Relaxed structures from a DFT study of interstitial Al in Zn2SnO4 (P4122)

They can include metastable forms and reference structures, such as a clean host or a free molecule. Learned potentials proposed many of the starting structures, and made any amorphous part.

A periodic cell (AlO64Sn16Zn32, charge +3), relaxed in r2SCAN:
113
Lattice="6.133 6.133 -8.6148 6.133 -6.133 -8.6148 -6.133 6.133 -8.6148" pbc="T T T"
Zn 4.734 6.156 -23.691
O 4.491 3.19 -21.62
Zn 6.105 4.763 -21.558
O 4.529 6.084 -21.606
O 7.664 3.179 -21.501
O 6.12 4.536 -19.475
Sn 7.472 3.018 -19.435
O 2.857 4.602 -19.449
O 2.93 1.589 -19.296
O 9.042 1.588 -19.319
O 2.948 7.692 -19.291
Zn 4.56 4.541 -18.289
O 7.702 2.915 -17.356
O 1.58 0.052 -17.293
O 1.617 2.886 -17.284
O 1.639 9.092 -17.32
O 4.582 0.032 -17.168
O 10.684 0.051 -17.171
Sn 3.103 1.398 -17.224
Zn 6.132 1.356 -17.231
Sn 9.161 1.398 -17.239
O 1.524 6.15 -17.194
O 4.547 6.161 -17.167
Sn 3.082 7.553 -17.218
O 4.562 2.916 -17.11
Zn 7.704 4.54 -16.175
Zn 1.888 4.254 -15.961
O -0.053 4.597 -15.575
O -0.053 1.604 -15.152
O 9.333 1.588 -15.167
O -0.108 7.714 -15.192
O 3.186 7.684 -15.162
Zn 4.741 -0.028 -15.084
O 6.103 1.497 -15.124
O 3.222 1.588 -15.144
Sn -1.449 3.062 -15.124
Zn 4.821 6.108 -15.062
Sn -1.498 9.231 -15.062
O 9.281 -1.579 -14.978
Sn 4.79 3.018 -15.031
O 6.143 4.536 -14.991
Zn -1.463 6.231 -14.968
O -0.097 10.704 -15.04
O 3.365 4.561 -14.918
Zn 1.563 1.55 -14
Zn 7.71 1.557 -14.011
Zn 1.531 7.657 -14.021
Zn 6.136 -1.388 -13.072
O -1.482 3.26 -13.069
O 4.56 -2.906 -12.984
Sn 3.02 -1.445 -12.979
O 4.6 3.18 -12.964
O -1.522 6.059 -12.979
Sn 9.178 -1.434 -12.915
O 1.536 -0.064 -12.901
O 4.58 -0.118 -12.93
O 7.652 -0.074 -12.872
O 1.571 3.229 -12.865
Sn -3.049 4.7 -12.934
Sn 3.113 4.689 -12.873
Zn 6.158 4.764 -12.908
O 1.551 6.016 -12.919
O 4.595 6.07 -12.949
O 7.611 -2.874 -12.78
O 7.772 3.19 -12.844
Zn -0.007 4.745 -12.778
Zn -1.525 1.571 -11.875
Zn 4.599 1.524 -11.831
Zn -1.581 7.689 -11.841
Zn 4.569 7.683 -11.847
O 2.766 -1.572 -10.932
Zn 7.592 0.097 -10.884
O -3.148 4.554 -10.87
Zn 1.31 -0.026 -10.787
Sn 1.453 3.029 -10.771
Sn 7.631 3.097 -10.788
O 0.083 4.533 -10.774
O 2.926 4.546 -10.835
O 6.229 4.569 -10.811
Zn 1.389 6.106 -10.765
O 6.185 -4.53 -10.695
Sn 7.578 -3.069 -10.727
O 0.058 1.551 -10.727
O 2.946 1.553 -10.689
O 6.238 1.58 -10.658
O 0.026 7.63 -10.726
O 6.183 -1.534 -10.274
Zn 4.242 -1.876 -9.888
Zn -1.534 4.541 -9.655
Zn 4.58 4.608 -9.718
O 1.585 0.026 -8.683
O 4.608 0.018 -8.652
O 1.567 2.889 -8.705
O 1.55 6.166 -8.681
Zn 6.132 -4.821 -8.616
O 4.513 -3.247 -8.567
Al 6.133 -0.833 -8.617
Zn 0 1.358 -8.616
Sn 3.048 1.42 -8.633
Zn 6.132 1.831 -8.617
O -1.568 2.887 -8.528
O 4.491 2.959 -8.531
Zn 1.533 4.543 -7.577
Zn -4.581 4.609 -7.519
O 3.184 1.562 -6.561
O -0.06 1.552 -6.506
Sn -1.457 3.031 -6.462
O -0.085 4.533 -6.461
O 3.274 -1.533 -6.4
O -2.928 4.547 -6.401
Zn 1.525 1.57 -5.361
O 1.601 -0.048 -4.243
Zn 1.397 0.022 -2.158

A periodic cell (AlO64Sn16Zn32, charge +1), relaxed in r2SCAN:
113
Lattice="6.133 6.133 -8.6148 6.133 -6.133 -8.6148 -6.133 6.133 -8.6148" pbc="T T T"
Zn 4.768 6.138 -23.708
O 4.551 3.215 -21.628
Zn 6.185 4.779 -21.631
O 4.56 6.051 -21.595
O 7.781 3.197 -21.512
Zn 4.569 7.676 -20.468
O 6.312 4.585 -19.573
O 2.857 4.571 -19.549
O 6.184 1.604 -19.355
Sn 7.626 3.046 -19.448
O 2.928 1.615 -19.298
O 9.063 1.56 -19.304
O 2.938 7.704 -19.276
Zn 4.607 4.465 -18.88
O 7.683 2.921 -17.355
O 4.533 6.067 -17.371
O 1.602 0.109 -17.25
Zn 6.169 1.405 -17.278
O 1.546 2.963 -17.328
O 1.597 6.175 -17.256
O 1.62 9.046 -17.257
O 10.695 0.066 -17.173
O 4.578 0.153 -17.225
Sn 9.192 1.43 -17.229
Sn 3.064 1.528 -17.221
O 4.467 3.164 -17.211
Zn -0.002 7.477 -17.202
Sn 3.078 7.564 -17.207
Al 4.39 4.693 -16.336
Zn 1.386 4.561 -16.159
Zn 7.697 4.554 -16.214
O 5.823 4.617 -15.258
Zn 4.772 -0.094 -15.196
O 6.228 1.431 -15.179
O 9.343 1.557 -15.16
O -0.07 1.588 -15.135
O 3.22 1.551 -15.147
Sn -1.478 3.064 -15.068
O 3.17 4.532 -15.057
Zn -1.414 6.145 -15.057
O 3.355 7.613 -15.134
O -0.038 7.687 -15.131
Sn -1.402 9.198 -15.086
O -0.041 10.709 -15.051
O -0.13 4.579 -14.98
Sn 4.828 2.727 -14.633
Zn 5.067 6.429 -14.52
Zn 1.528 1.567 -14.009
Zn 1.594 7.695 -14.034
Zn 7.795 1.547 -13.945
O 4.597 -2.923 -13.038
Sn 3.104 -1.417 -12.961
Sn 9.168 -1.441 -13.011
O 4.587 -0.007 -13.027
O -1.64 3.196 -12.998
O -1.636 6.07 -12.977
O 7.69 -2.928 -12.861
Zn 6.133 -1.35 -12.936
O 7.696 -0.058 -12.863
O 1.605 -0.049 -12.911
Sn 2.998 4.711 -12.909
Zn -0.065 4.765 -12.9
O 1.53 6.087 -12.891
O 1.568 3.208 -12.85
O 7.608 3.217 -12.812
O 4.544 6.046 -12.752
O 4.557 3.254 -12.728
Zn 6.079 4.736 -12.603
Zn -1.569 7.685 -11.867
Zn 4.583 1.45 -11.684
O 2.969 -1.581 -10.892
Sn 7.529 -3.068 -10.794
O 6.173 -1.556 -10.84
Zn 1.44 0.021 -10.811
Zn 7.528 -0.012 -10.765
Sn 1.416 3.064 -10.768
O -3.22 4.568 -10.844
O 0.034 4.566 -10.837
O 2.884 4.563 -10.832
Zn 1.349 6.129 -10.769
O 6.2 -4.588 -10.701
O 0.057 1.548 -10.728
O 2.906 1.552 -10.67
Sn 7.585 3.05 -10.709
O 6.224 1.537 -10.649
O 6.233 4.565 -10.634
Zn 4.573 -1.561 -9.687
Zn -1.566 4.602 -9.705
Zn 4.522 4.562 -9.646
O 1.542 0.05 -8.681
Zn 0.011 1.376 -8.655
O 1.568 2.916 -8.707
O 1.566 6.19 -8.704
Zn 6.126 -4.759 -8.607
Sn 3.05 1.428 -8.6
O -1.546 2.888 -8.552
O 4.536 -3.201 -8.53
O 4.55 0.045 -8.548
O 4.55 2.901 -8.528
Zn -4.559 4.604 -7.56
Zn 1.589 4.574 -7.591
O 0.073 1.645 -6.561
O 3.237 1.565 -6.534
Sn -1.384 3.094 -6.496
O 3.124 -1.6 -6.378
O -2.886 4.548 -6.424
O 3.222 4.548 -6.432
O -0.015 4.571 -6.438
Zn 1.667 1.571 -5.342
Sn 3.004 -1.447 -4.314
O 1.471 -0.087 -4.27
Zn -1.56 1.665 -3.142
Zn 1.43 0.006 -2.087

A periodic cell (AlO64Sn16Zn32, charge +3), relaxed in r2SCAN:
113
Lattice="6.133 6.133 -8.6148 6.133 -6.133 -8.6148 -6.133 6.133 -8.6148" pbc="T T T"
O 6.093 4.535 -23.552
Zn 4.772 6.119 -23.622
Sn 3.063 4.661 -21.495
Zn 6.183 4.787 -21.492
O 4.579 6.008 -21.531
O 7.738 3.154 -21.398
Zn 4.582 7.652 -20.434
O 2.903 4.528 -19.435
O 6.225 4.51 -19.423
Sn 7.658 3.074 -19.312
O 2.922 7.703 -19.312
O 2.792 1.549 -19.193
Zn 4.574 4.527 -18.308
O 7.737 2.888 -17.274
Sn 3.086 7.564 -17.257
O 1.55 9.026 -17.288
O 1.571 0.041 -17.2
O 4.591 0.071 -17.151
Sn 3.069 1.427 -17.163
Zn 6.138 1.371 -17.216
Sn 9.239 1.418 -17.169
O 1.566 2.926 -17.226
O 1.554 6.211 -17.244
O 4.566 6.172 -17.216
O 10.712 0.027 -17.097
Zn 0.016 1.35 -17.147
O 4.588 2.898 -17.128
Zn 1.571 4.587 -16.121
Zn 1.565 10.677 -16.115
O 3.278 7.695 -15.197
Zn 4.782 0.008 -15.052
O -0.042 1.545 -15.054
O 3.238 1.585 -15.108
O 6.111 1.56 -15.123
O 9.357 1.554 -15.11
Sn 4.737 3.066 -15.056
Zn -1.368 6.081 -15.105
Zn 4.753 6.107 -15.117
Sn -1.422 9.202 -15.075
O 3.212 -1.591 -14.973
O 6.118 -1.568 -15.007
O 9.347 -1.604 -14.951
Sn -1.401 3.046 -15.04
O 3.221 4.571 -14.968
O 6.104 4.58 -14.991
O -0.034 4.566 -14.946
O -0.073 7.67 -14.726
Zn 7.695 1.535 -13.962
Zn 1.6 1.551 -13.956
Zn 1.803 7.699 -14.021
O 4.587 -2.942 -13.026
O 4.58 -0.061 -12.973
O -1.531 3.201 -12.955
O 4.578 3.22 -12.982
O 4.589 6.088 -12.981
O -1.63 9.179 -12.97
Sn 3.104 -1.449 -12.906
Zn 6.126 -1.367 -12.915
O 7.705 -0.107 -12.862
Sn -3.057 4.621 -12.903
Zn 0.038 4.654 -12.889
Sn 3.113 4.696 -12.91
Zn 6.158 4.784 -12.91
O -1.587 6.088 -12.928
O 7.827 -3.093 -12.77
O 1.611 -0.07 -12.819
O 1.618 3.229 -12.794
O 7.698 3.214 -12.825
O 1.593 6.12 -12.69
Zn -0.304 7.613 -12.606
Zn -2.836 7.604 -12.407
Zn 4.596 1.556 -11.859
O 2.988 -1.605 -10.827
O 6.179 -1.546 -10.829
Zn 1.398 -0.005 -10.752
Zn 7.538 -0.001 -10.769
O -3.19 4.55 -10.839
O 6.194 4.574 -10.824
O 0.221 4.723 -10.775
O 2.896 4.7 -10.809
O 0.307 7.54 -10.771
Sn 7.498 -3.053 -10.66
O 0.088 1.59 -10.718
O 2.97 1.614 -10.666
O 6.214 1.56 -10.744
Sn 1.471 3.076 -10.734
Sn 7.572 3.069 -10.749
Al 1.543 6.115 -10.714
O 2.926 7.568 -10.651
O 6.144 -4.571 -10.641
Zn -1.516 4.625 -9.7
Zn 4.607 4.587 -9.653
Zn 4.603 -1.566 -9.644
O 1.599 6.159 -8.8
O 1.597 0.045 -8.672
Zn -0.009 1.348 -8.66
Zn 6.137 1.366 -8.703
O 1.624 2.933 -8.684
Sn 3.087 1.427 -8.606
O -1.574 2.951 -8.569
O 4.568 -3.214 -8.488
O 4.607 0.068 -8.524
O 4.63 2.892 -8.503
Zn 1.58 -1.566 -7.516
Zn 1.581 4.582 -7.54
O -0.098 1.556 -6.607
O 3.223 1.559 -6.529
Sn -1.416 3.098 -6.504
O 3.235 -1.597 -6.347
Zn 1.448 1.551 -5.551
O 1.702 0.027 -4.239
Zn -1.534 1.56 -3.223
Zn 1.327 -0.019 -2.038

A periodic cell (AlO160Sn40Zn80, charge +3), relaxed in r2SCAN:
281
Lattice="6.133 12.266 -8.6148 6.133 12.266 8.6148 12.266 -6.133 -8.6148" pbc="T T T"
Zn 17.026 6.125 -15.071
O 18.348 7.697 -15.117
O 16.818 3.205 -13.001
O 16.833 6.069 -12.974
O 16.848 9.341 -12.985
Sn 15.331 4.698 -12.916
O 13.833 6.075 -12.859
Zn 18.406 10.777 -12.921
O 13.813 9.338 -12.831
O 19.977 9.365 -12.819
Zn 16.826 7.655 -11.828
O 15.197 10.683 -10.857
Zn 13.645 -0.002 -10.779
Sn 13.701 3.074 -10.77
O 12.324 4.565 -10.811
O 15.188 4.556 -10.843
Zn 13.638 6.131 -10.76
Sn 19.83 9.209 -10.753
O 12.318 10.701 -10.828
O 18.582 10.859 -10.795
O 18.684 13.683 -10.788
O 12.33 1.568 -10.749
O 15.186 1.578 -10.69
O 12.318 7.695 -10.697
O 15.185 7.712 -10.681
O 18.448 7.739 -10.72
Sn 13.687 9.191 -10.745
Zn 13.557 12.249 -10.661
Al 19.909 12.25 -10.73
O 21.305 13.704 -10.677
Zn 10.708 4.585 -9.7
Zn 16.84 4.584 -9.698
Zn 10.693 10.696 -9.662
Zn 16.853 10.739 -9.697
O 19.972 12.296 -8.823
Zn 12.251 1.372 -8.717
O 13.811 2.897 -8.674
O 13.834 6.188 -8.655
O 7.718 9.049 -8.686
O 13.84 9.061 -8.683
O 7.701 12.319 -8.66
O 19.981 15.16 -8.68
Zn 12.273 -4.768 -8.615
O 13.806 0.087 -8.628
Sn 15.344 1.432 -8.637
O 16.831 6.197 -8.559
Zn 12.267 7.497 -8.591
Zn 18.389 7.513 -8.613
Sn 9.208 7.555 -8.602
Sn 15.334 7.571 -8.609
O 13.815 12.319 -8.606
O 16.839 12.344 -8.569
Zn 12.245 13.638 -8.562
Zn 18.384 13.649 -8.609
Sn 15.314 13.696 -8.57
Sn 21.485 13.687 -8.577
O 10.719 0.064 -8.55
O 10.745 2.882 -8.514
O 10.7 6.164 -8.528
O 10.698 9.043 -8.511
O 16.825 9.08 -8.549
O 10.692 12.317 -8.538
O 16.833 15.169 -8.547
Zn 13.817 -1.567 -7.552
Zn 19.942 10.708 -7.55
Zn 7.679 4.573 -7.535
Zn 13.831 4.574 -7.539
Zn 7.699 10.7 -7.531
Zn 13.817 10.691 -7.493
Zn 19.966 16.851 -7.516
O 15.55 1.556 -6.571
O 9.339 -4.555 -6.537
Sn 10.839 -3.088 -6.468
Zn 10.877 -0.055 -6.524
O 9.34 1.562 -6.542
Sn 10.834 3.074 -6.476
Zn 17.035 6.148 -6.458
O 6.072 7.693 -6.503
O 9.345 7.681 -6.525
O 12.206 7.676 -6.486
O 15.483 7.713 -6.545
O 18.342 7.714 -6.525
Sn 16.97 9.213 -6.471
O 12.19 13.831 -6.48
O 15.48 13.849 -6.518
O 18.352 13.832 -6.531
O 21.592 13.835 -6.532
O 9.332 13.853 -6.532
Sn 16.974 15.338 -6.463
Zn 17.022 18.399 -6.463
O 9.347 -1.589 -6.366
O 12.212 -1.568 -6.367
O 6.077 4.536 -6.381
O 12.217 4.54 -6.355
O 15.471 4.523 -6.37
Zn 10.883 6.126 -6.439
Sn 4.702 9.198 -6.449
Sn 10.832 9.183 -6.44
O 6.076 10.694 -6.404
O 9.338 10.674 -6.364
O 12.199 10.685 -6.383
O 15.479 10.695 -6.373
O 18.344 10.718 -6.422
Zn 10.881 12.251 -6.442
Zn 17.022 12.274 -6.445
Sn 10.824 15.333 -6.446
O 12.2 16.831 -6.387
O 15.481 16.824 -6.376
O 18.345 16.835 -6.411
O 21.608 16.818 -6.374
O 9.334 4.519 -6.341
O 12.179 1.536 -6.136
Zn 7.557 1.546 -5.577
Zn 14.053 1.578 -5.428
Zn 7.693 7.686 -5.376
Zn 13.842 7.694 -5.386
Zn 7.699 13.805 -5.383
Zn 13.817 13.822 -5.365
Zn 19.942 13.832 -5.362
Zn 19.95 19.936 -5.391
O 10.622 3.043 -4.372
O 4.551 3.214 -4.405
O 16.819 3.179 -4.397
O 4.547 6.08 -4.36
O 16.856 6.067 -4.364
O 10.683 9.318 -4.373
O 16.833 9.344 -4.396
O 16.834 12.205 -4.358
O 10.67 15.483 -4.367
O 16.831 15.476 -4.394
O 10.685 18.347 -4.364
O 16.837 18.34 -4.358
Sn 9.182 -1.511 -4.306
Zn 6.126 -1.369 -4.299
O 7.817 0.032 -4.257
O 10.657 -0.044 -4.338
Sn 9.182 4.679 -4.277
Sn 15.368 4.695 -4.307
Zn 6.096 4.769 -4.302
Zn 12.308 4.809 -4.293
O 7.682 6.035 -4.256
O 10.701 6.017 -4.325
Sn 9.198 10.82 -4.297
Sn 15.336 10.829 -4.302
Zn 6.137 10.882 -4.307
Zn 12.267 10.879 -4.298
Zn 18.393 10.888 -4.305
O 10.698 12.196 -4.348
O 19.952 12.209 -4.252
Sn 9.209 16.969 -4.314
Zn 12.274 17.024 -4.302
Sn 15.339 16.966 -4.305
Zn 18.398 17.026 -4.305
O 7.814 3.05 -4.177
O 13.847 3.16 -4.19
O 13.87 6.064 -4.24
O 7.706 9.329 -4.218
O 13.854 9.33 -4.219
O 19.97 9.341 -4.22
O 7.702 12.208 -4.239
O 13.833 12.201 -4.244
O 13.845 15.475 -4.217
O 19.972 15.479 -4.221
O 13.835 18.339 -4.248
O 13.815 -0.004 -4.096
Zn 11.94 1.47 -4.01
Zn 9.401 1.472 -3.82
Zn 16.838 13.83 -3.253
Zn 4.541 1.562 -3.235
Zn 4.579 7.699 -3.234
Zn 10.704 7.681 -3.213
Zn 16.849 7.697 -3.241
Zn 10.718 13.812 -3.236
Zn 10.751 19.947 -3.221
Zn 16.844 19.957 -3.232
O 9.031 4.522 -2.222
O 12.341 4.511 -2.22
O 15.244 4.521 -2.234
O 2.91 4.563 -2.234
O 6.153 4.591 -2.227
Sn 13.703 9.188 -2.153
O 6.188 10.706 -2.21
O 9.053 10.69 -2.231
O 12.33 10.689 -2.202
O 15.192 10.686 -2.229
O 18.458 10.708 -2.196
Zn 7.5 12.269 -2.16
Zn 13.639 12.255 -2.158
Sn 13.704 15.334 -2.152
O 12.322 16.834 -2.205
O 15.199 16.816 -2.228
O 8.983 16.973 -2.22
O 2.916 1.582 -2.061
O 6.126 1.571 -2.061
Sn 7.474 3.089 -2.067
Sn 13.773 3.081 -2.103
Zn 7.511 6.147 -2.15
Zn 13.656 6.132 -2.147
O 6.19 7.7 -2.099
O 9.053 7.7 -2.072
O 12.333 7.678 -2.104
O 15.202 7.7 -2.068
O 18.453 7.694 -2.095
Sn 7.561 9.203 -2.148
Sn 19.82 9.197 -2.149
O 12.331 13.832 -2.099
O 15.204 13.845 -2.068
O 9.066 13.896 -2.079
Zn 13.658 18.4 -2.149
O 12.333 19.962 -2.079
O 15.203 19.963 -2.057
Sn 13.718 21.46 -2.144
O 8.903 1.555 -1.988
Zn 4.537 4.572 -1.069
Zn 10.704 4.562 -1.082
Zn 16.889 4.577 -1.054
Zn 10.703 10.696 -1.088
Zn 16.837 10.692 -1.092
Zn 10.724 16.858 -1.071
O 1.569 2.927 -0.075
O 7.702 6.187 -0.056
O 13.845 6.174 -0.066
O 13.848 9.048 -0.081
O 7.715 9.058 -0.082
O 7.688 12.334 -0.075
O 7.704 15.212 -0.092
O 13.862 15.191 -0.074
Sn 3.063 1.43 0.008
O 7.688 2.935 -0.022
O 4.567 6.188 0.049
O 10.704 6.181 0.04
Zn 6.143 7.504 -0.006
Zn 12.269 7.499 -0.002
Sn 9.206 7.563 0
Sn 15.339 7.56 0
O 10.678 12.322 0.032
O 13.831 12.321 -0.04
Zn 12.238 13.632 -0.042
Sn 9.186 13.702 -0.011
Sn 15.328 13.688 -0.015
O 13.837 18.446 -0.042
Zn 12.284 19.772 0.017
O 4.542 2.937 0.102
O 16.84 6.19 0.068
O 4.553 9.066 0.077
O 10.697 9.057 0.086
O 16.826 9.065 0.089
O 10.659 15.214 0.062
O 10.707 18.448 0.082
O 10.682 21.317 0.087
Zn 7.696 4.597 1.106
Zn 7.704 10.711 1.061
Zn 13.809 10.689 1.067
O 12.118 13.823 2.023
Zn 4.801 6.133 2.14
O 6.102 7.704 2.093
O 9.353 7.706 2.068
O 12.214 7.696 2.093
Sn 4.748 9.215 2.138
Zn 10.829 12.243 2.129
O 9.308 13.853 2.056
Sn 10.779 15.351 2.132
Sn 10.843 9.198 2.155
O 6.094 10.721 2.21
O 9.345 10.69 2.237
O 12.217 10.713 2.233
O 9.314 16.846 2.226
Zn 10.901 18.4 2.179
O 3.18 4.572 2.252
Zn 7.715 7.691 3.231
Zn 7.674 13.824 3.24
O 10.695 9.338 4.225
O 10.716 12.209 4.248
Sn 9.208 10.828 4.315
Zn 6.16 10.885 4.313
Sn 9.181 16.97 4.306
O 7.718 9.335 4.398
O 7.717 12.209 4.369
O 6.209 10.691 6.409
O 9.074 10.685 6.385
Zn 7.517 12.266 6.465

A periodic cell (AlO64Sn16Zn32, charge +3), relaxed in r2SCAN:
113
Lattice="6.133 6.133 -8.6148 6.133 -6.133 -8.6148 -6.133 6.133 -8.6148" pbc="T T T"
Zn 4.746 6.105 -23.676
O 6.134 4.571 -23.586
O 4.605 3.19 -21.581
Sn 3.144 4.643 -21.537
Zn 6.186 4.774 -21.496
O 4.592 6.066 -21.545
O 7.747 3.198 -21.416
O 2.988 4.574 -19.414
O 6.235 4.576 -19.405
O 2.967 1.584 -19.252
O 6.23 1.559 -19.292
O 9.092 1.576 -19.257
Sn 7.593 3.054 -19.339
Sn 1.566 9.277 -19.251
Sn 1.686 6.148 -19.233
O 3.044 7.697 -19.14
Zn 4.689 4.671 -18.174
O 7.704 0.045 -17.25
O 7.749 2.929 -17.273
O 1.623 2.958 -17.278
O 1.61 0.079 -17.221
O 4.601 0.082 -17.158
Zn 0.005 1.324 -17.213
Zn 6.168 1.386 -17.205
Sn 9.204 1.402 -17.178
Sn 3.105 1.456 -17.175
O 1.771 6.29 -17.209
O 4.499 6.318 -17.168
O 1.751 9.025 -17.227
O 10.701 0.026 -17.14
O 4.597 2.948 -17.122
Al 3.188 7.666 -17.116
Zn 0.198 7.625 -17.027
Zn 1.621 4.611 -16.098
O 3.228 7.75 -15.219
Zn 4.823 -0.01 -15.126
O -0.103 1.542 -15.145
O 3.273 1.58 -15.055
O 6.098 1.564 -15.066
O 9.338 1.575 -15.102
Sn 4.788 3.132 -15.089
Zn 4.757 6.179 -15.107
O -0.02 7.672 -15.053
O 9.365 -1.603 -14.965
O 6.112 -1.545 -14.96
Sn -1.431 3.069 -15.028
O -0.034 4.573 -15.005
O 3.255 4.581 -14.979
O 6.141 4.625 -15.001
Zn -1.341 6.146 -14.974
Sn -1.367 9.199 -15.031
O 3.295 -1.508 -14.935
Zn 1.447 1.491 -14.106
Zn 1.668 7.688 -13.996
Zn 7.704 1.61 -13.936
O 4.639 -2.9 -12.973
O -1.517 3.219 -12.968
O 4.62 3.267 -13.025
O 4.621 6.111 -12.968
Sn 3.1 -1.502 -12.89
Zn 6.197 -1.439 -12.937
Sn -3.029 4.706 -12.875
Zn 0.009 4.803 -12.888
Sn 3.126 4.753 -12.914
Zn 6.177 4.768 -12.872
O -1.544 6.085 -12.924
O 1.589 6.058 -12.862
O 7.749 -2.914 -12.775
O 1.685 -0.021 -12.833
O 1.816 3.039 -12.802
O 7.771 -0.06 -12.714
O 4.567 -0.029 -12.698
Zn 3.531 1.697 -12.685
O 7.785 3.196 -12.727
Zn -1.482 1.573 -11.807
Zn -1.515 7.681 -11.787
O 2.988 -1.592 -10.809
Zn 4.779 0.553 -10.811
O -3.12 4.601 -10.799
O 0.101 4.569 -10.834
O 2.968 4.562 -10.842
O 6.202 -4.556 -10.674
Sn 7.609 -3.124 -10.726
O 6.318 -1.461 -10.71
Zn 1.395 -0.009 -10.702
O 0.136 1.577 -10.701
O 3.002 1.556 -10.66
Sn 1.475 3.096 -10.73
O 6.254 4.557 -10.749
Zn 1.422 6.139 -10.741
O 6.431 1.506 -10.589
Zn 4.604 4.551 -9.665
Zn 4.558 -1.731 -9.579
Zn -1.489 4.554 -9.629
O 4.647 0.121 -8.808
O 1.632 2.947 -8.679
O 1.609 0.082 -8.634
Zn -0.028 1.39 -8.615
O 4.588 -3.267 -8.473
Sn 3.077 1.47 -8.526
O -1.584 2.908 -8.514
O 4.626 2.9 -8.481
Zn 1.613 -1.546 -7.513
Zn -4.498 4.561 -7.505
Zn 1.579 4.575 -7.515
O 3.28 1.544 -6.491
O -0.001 1.595 -6.499
Sn -1.407 3.06 -6.471
O 3.266 -1.536 -6.351
Zn 1.576 1.53 -5.35
O 1.605 -0.056 -4.194
Zn -1.546 1.557 -3.204
Zn 1.424 0.003 -2.106

A periodic cell (AlO64Sn16Zn32, charge +3), relaxed in HSE06:
113
Lattice="6.133 6.133 -8.6148 6.133 -6.133 -8.6148 -6.133 6.133 -8.6148" pbc="T T T"
O 6.077 4.523 -23.554
Zn 4.766 6.115 -23.621
Sn 3.063 4.657 -21.492
Zn 6.185 4.784 -21.494
O 4.574 5.997 -21.525
O 7.743 3.146 -21.396
Zn 4.592 7.653 -20.432
O 2.905 4.52 -19.445
O 6.247 4.499 -19.425
Sn 7.668 3.067 -19.319
O 2.926 7.709 -19.307
O 2.79 1.558 -19.185
Zn 4.586 4.532 -18.316
O 7.745 2.888 -17.286
Sn 3.088 7.568 -17.262
O 1.562 9.033 -17.301
O 1.578 0.055 -17.195
O 4.582 0.085 -17.155
Sn 3.068 1.437 -17.163
Zn 6.137 1.379 -17.21
Sn 9.24 1.419 -17.171
O 1.575 2.933 -17.237
O 1.561 6.225 -17.245
O 4.563 6.184 -17.222
O 10.709 0.037 -17.099
Zn 0.018 1.36 -17.146
O 4.58 2.906 -17.122
Zn 1.571 4.594 -16.12
Zn 1.56 10.684 -16.113
O 3.276 7.701 -15.209
Zn 4.771 0.01 -15.052
O 3.234 1.596 -15.119
O 6.091 1.57 -15.116
O 9.352 1.558 -15.123
Sn 4.725 3.069 -15.055
Zn -1.369 6.08 -15.106
Zn 4.75 6.105 -15.12
Sn -1.427 9.193 -15.064
O 3.209 -1.603 -14.962
O 6.1 -1.575 -15.007
O -0.06 1.553 -15.05
Sn -1.414 3.046 -15.041
O -0.049 4.555 -14.955
O 3.22 4.569 -14.954
O 6.093 4.571 -14.997
O 9.35 -1.62 -14.933
O -0.078 7.674 -14.718
Zn 1.593 1.55 -13.96
Zn 7.688 1.53 -13.968
Zn 1.807 7.694 -14.03
O 4.577 -2.95 -13.032
O 4.568 -0.073 -12.971
O -1.539 3.202 -12.964
O 4.568 3.218 -12.989
O 4.586 6.073 -12.979
O -1.638 9.172 -12.97
Sn 3.101 -1.457 -12.907
Zn 6.117 -1.372 -12.909
O 7.707 -0.122 -12.865
Sn -3.057 4.623 -12.904
Zn 0.039 4.646 -12.896
Sn 3.112 4.695 -12.908
Zn 6.158 4.772 -12.911
O -1.593 6.086 -12.924
O 7.836 -3.096 -12.764
O 1.617 -0.08 -12.821
O 1.623 3.231 -12.783
O 7.707 3.214 -12.822
O 1.597 6.114 -12.694
Zn -0.307 7.607 -12.605
Zn -2.843 7.6 -12.398
Zn 4.596 1.552 -11.857
O -3.192 4.545 -10.853
O 2.99 -1.62 -10.842
O 6.193 -1.557 -10.823
Zn 1.405 -0.004 -10.752
Zn 7.542 -0.003 -10.771
O 6.227 1.57 -10.75
Sn 7.582 3.07 -10.755
O 6.209 4.566 -10.818
O 0.227 4.712 -10.77
O 2.897 4.694 -10.817
O 0.318 7.547 -10.775
Sn 7.505 -3.054 -10.663
O 0.105 1.602 -10.716
O 2.971 1.627 -10.651
Sn 1.478 3.08 -10.729
Al 1.542 6.114 -10.711
O 6.158 -4.563 -10.642
O 2.93 7.573 -10.641
Zn -1.524 4.629 -9.699
Zn 4.612 4.59 -9.651
Zn 4.607 -1.563 -9.65
O 1.605 6.163 -8.792
O 1.608 0.057 -8.67
Zn -0.006 1.355 -8.659
Zn 6.139 1.376 -8.712
O 1.635 2.938 -8.687
Sn 3.09 1.432 -8.602
O -1.581 2.953 -8.561
O 4.561 -3.213 -8.483
O 4.605 0.079 -8.528
O 4.627 2.892 -8.488
Zn 1.577 -1.565 -7.518
Zn 1.579 4.579 -7.527
O -0.106 1.564 -6.601
O 3.222 1.563 -6.536
Sn -1.423 3.096 -6.505
O 3.236 -1.601 -6.338
Zn 1.442 1.551 -5.555
O 1.709 0.024 -4.242
Zn -1.525 1.548 -3.218
Zn 1.331 -0.017 -2.031
